Relaxed surfaces of MgNiZn2Ir4 (Pmm2)

Miller indices refer to the conventional cell with roughly a = 2.7 Å, b = 8.6 Å, c = 4.7 Å. A slab's termination, or an adsorbate's site, needn't be the most stable one. Unless it was free, the lattice is the bulk crystal's, which may come from another functional.

A (010) slab with H2O added as an adsorbate (H2Ir32Mg8Ni8OZn16, net moment 12.4 μB), relaxed in r2SCAN with the first 32 atoms held:
67
Lattice="5.5058 4.7586 0 -5.5058 4.7586 0 0 0 29.1191" pbc="T T F"
Zn -1.376 2.393 5.842
Zn 1.376 2.393 5.842
Zn -1.376 7.152 5.842
Zn 1.376 7.152 5.842
Zn -2.753 4.737 5.917
Zn 0 4.737 5.917
Zn 2.753 4.737 5.917
Zn 0 9.496 5.917
Ir -2.753 3.124 8.045
Ir 0 3.124 8.045
Ir 2.753 3.124 8.045
Ir -4.129 5.604 7.983
Ir -1.376 5.604 7.983
Ir 1.376 5.604 7.983
Ir 4.129 5.604 7.983
Ir 0 7.883 8.045
Mg 0 0.044 10.124
Ni -1.376 2.377 10.124
Ni 1.376 2.377 10.124
Mg -2.753 4.803 10.124
Mg 0 4.803 10.124
Mg 2.753 4.803 10.124
Ni -1.376 7.135 10.124
Ni 1.376 7.135 10.124
Ir -2.753 3.113 12.195
Ir 0 3.113 12.195
Ir 2.753 3.113 12.195
Ir 0 7.872 12.195
Ir -4.129 5.571 12.281
Ir -1.376 5.571 12.281
Ir 1.376 5.571 12.281
Ir 4.129 5.571 12.281
Zn -1.378 2.414 14.341
Zn 1.376 2.411 14.34
Zn -2.753 4.7 14.337
Zn -0.001 4.699 14.337
Zn 2.754 4.699 14.337
Zn -1.375 7.173 14.341
Zn 1.376 7.174 14.342
Zn 0 9.459 14.337
Ir -4.129 5.565 16.379
Ir -1.378 5.567 16.383
Ir 1.376 5.569 16.38
Ir 4.131 5.567 16.383
Ir -2.752 3.11 16.489
Ir 0.003 3.107 16.483
Ir 2.75 3.107 16.483
Ir -0.001 7.869 16.489
Mg 0 4.805 18.549
Mg 2.753 4.805 18.549
Mg 0.01 0.055 18.573
Ni 1.376 2.328 18.581
Ni -1.366 2.355 18.567
Mg -2.763 4.814 18.573
Ni -1.387 7.113 18.567
Ni 1.376 7.12 18.568
Ir -2.735 3.127 20.556
Ir -0.019 3.146 20.557
Ir 2.771 3.146 20.557
Ir -0.018 7.886 20.556
Ir -4.129 5.642 20.719
Ir -1.359 5.59 20.682
Ir 1.376 5.606 20.672
Ir 4.112 5.59 20.682
O -4.129 5.195 23.149
H -4.894 4.606 23.197
H -3.365 4.606 23.197

A (010) slab with H2O added as an adsorbate (H2Ir32Mg8Ni8OZn16, net moment 12.7 μB), relaxed in r2SCAN with the first 32 atoms held:
67
Lattice="5.5058 4.7586 0 -5.5058 4.7586 0 0 0 29.1191" pbc="T T F"
Ir -4.129 5.591 5.936
Ir -1.376 5.591 5.936
Ir 1.376 5.591 5.936
Ir 4.129 5.591 5.936
Ir -2.753 3.144 6.051
Ir 0 3.144 6.051
Ir 2.753 3.144 6.051
Ir 0 7.902 6.051
Ni -1.376 2.356 8.042
Ni 1.376 2.356 8.042
Ni -1.376 7.115 8.042
Ni 1.376 7.115 8.042
Mg 0 0.043 8.059
Mg -2.753 4.802 8.059
Mg 0 4.802 8.059
Mg 2.753 4.802 8.059
Ir -2.753 3.113 10.139
Ir 0 3.113 10.139
Ir 2.753 3.113 10.139
Ir 0 7.872 10.139
Ir -4.129 5.571 10.225
Ir -1.376 5.571 10.225
Ir 1.376 5.571 10.225
Ir 4.129 5.571 10.225
Zn -1.376 2.413 12.281
Zn 1.376 2.413 12.281
Zn -2.753 4.704 12.281
Zn 0 4.704 12.281
Zn 2.753 4.704 12.281
Zn -1.376 7.172 12.281
Zn 1.376 7.172 12.281
Zn 0 9.462 12.281
Ir -4.131 5.573 14.336
Ir -1.376 5.573 14.336
Ir 1.377 5.57 14.34
Ir 4.127 5.57 14.34
Ir -2.754 3.116 14.424
Ir 0 3.122 14.427
Ir 2.752 3.123 14.426
Ir -0.002 7.88 14.427
Mg -0.005 0.046 16.507
Ni -1.369 2.367 16.483
Ni 1.386 2.379 16.485
Mg -2.754 4.785 16.493
Mg 0.002 4.806 16.506
Mg 2.751 4.792 16.523
Ni -1.388 7.137 16.483
Ni 1.365 7.13 16.485
Ir -2.754 3.123 18.566
Ir 0.001 3.121 18.554
Ir 2.752 3.122 18.613
Ir -4.124 5.603 18.621
Ir -1.386 5.603 18.621
Ir -0.006 7.877 18.557
Ir 1.381 5.61 18.663
Ir 4.122 5.612 18.662
Zn -2.757 4.745 20.702
Zn -0.026 4.731 20.681
Zn 2.764 4.737 20.748
Zn 0.018 9.494 20.684
Zn -1.375 2.425 20.77
Zn 1.345 2.367 20.758
Zn -1.352 7.121 20.765
Zn 1.366 7.19 20.762
O 2.674 4.74 23.092
H 1.933 4.149 23.283
H 2.338 5.628 23.275

A (010) slab with NH3 added as an adsorbate (H3Ir32Mg8NNi8Zn16, net moment 10.9 μB), relaxed in r2SCAN with the first 32 atoms held:
68
Lattice="5.5058 4.7586 0 -5.5058 4.7586 0 0 0 29.1191" pbc="T T F"
Zn -1.376 2.393 5.842
Zn 1.376 2.393 5.842
Zn -1.376 7.152 5.842
Zn 1.376 7.152 5.842
Zn -2.753 4.737 5.917
Zn 0 4.737 5.917
Zn 2.753 4.737 5.917
Zn 0 9.496 5.917
Ir -2.753 3.124 8.045
Ir 0 3.124 8.045
Ir 2.753 3.124 8.045
Ir -4.129 5.604 7.983
Ir -1.376 5.604 7.983
Ir 1.376 5.604 7.983
Ir 4.129 5.604 7.983
Ir 0 7.883 8.045
Mg 0 0.044 10.124
Ni -1.376 2.377 10.124
Ni 1.376 2.377 10.124
Mg -2.753 4.803 10.124
Mg 0 4.803 10.124
Mg 2.753 4.803 10.124
Ni -1.376 7.135 10.124
Ni 1.376 7.135 10.124
Ir -2.753 3.113 12.195
Ir 0 3.113 12.195
Ir 2.753 3.113 12.195
Ir 0 7.872 12.195
Ir -4.129 5.571 12.281
Ir -1.376 5.571 12.281
Ir 1.376 5.571 12.281
Ir 4.129 5.571 12.281
Zn -1.376 2.405 14.34
Zn 1.381 2.415 14.342
Zn -2.754 4.699 14.336
Zn 0.002 4.699 14.335
Zn 2.757 4.702 14.336
Zn -1.376 7.174 14.342
Zn 1.372 7.174 14.342
Zn -0.004 9.461 14.336
Ir -4.133 5.565 16.382
Ir -1.376 5.57 16.378
Ir 1.381 5.565 16.382
Ir 4.13 5.561 16.397
Ir -2.745 3.108 16.477
Ir -0.007 3.108 16.477
Ir 2.753 3.117 16.49
Ir 0 7.875 16.491
Mg -2.752 4.81 18.537
Mg 0 4.809 18.537
Mg -0.012 0.062 18.591
Ni -1.376 2.338 18.585
Ni 1.367 2.352 18.553
Mg 2.765 4.821 18.591
Ni -1.377 7.127 18.563
Ni 1.388 7.11 18.553
Ir -2.788 3.134 20.547
Ir 0.037 3.134 20.547
Ir 0.036 7.855 20.55
Ir 2.719 3.097 20.55
Ir -4.091 5.555 20.679
Ir -1.376 5.596 20.665
Ir 1.339 5.555 20.68
Ir 4.13 5.69 20.789
N 4.134 5.127 22.866
H 3.303 4.587 23.088
H 4.959 4.573 23.078
H -1.361 1.22 23.418
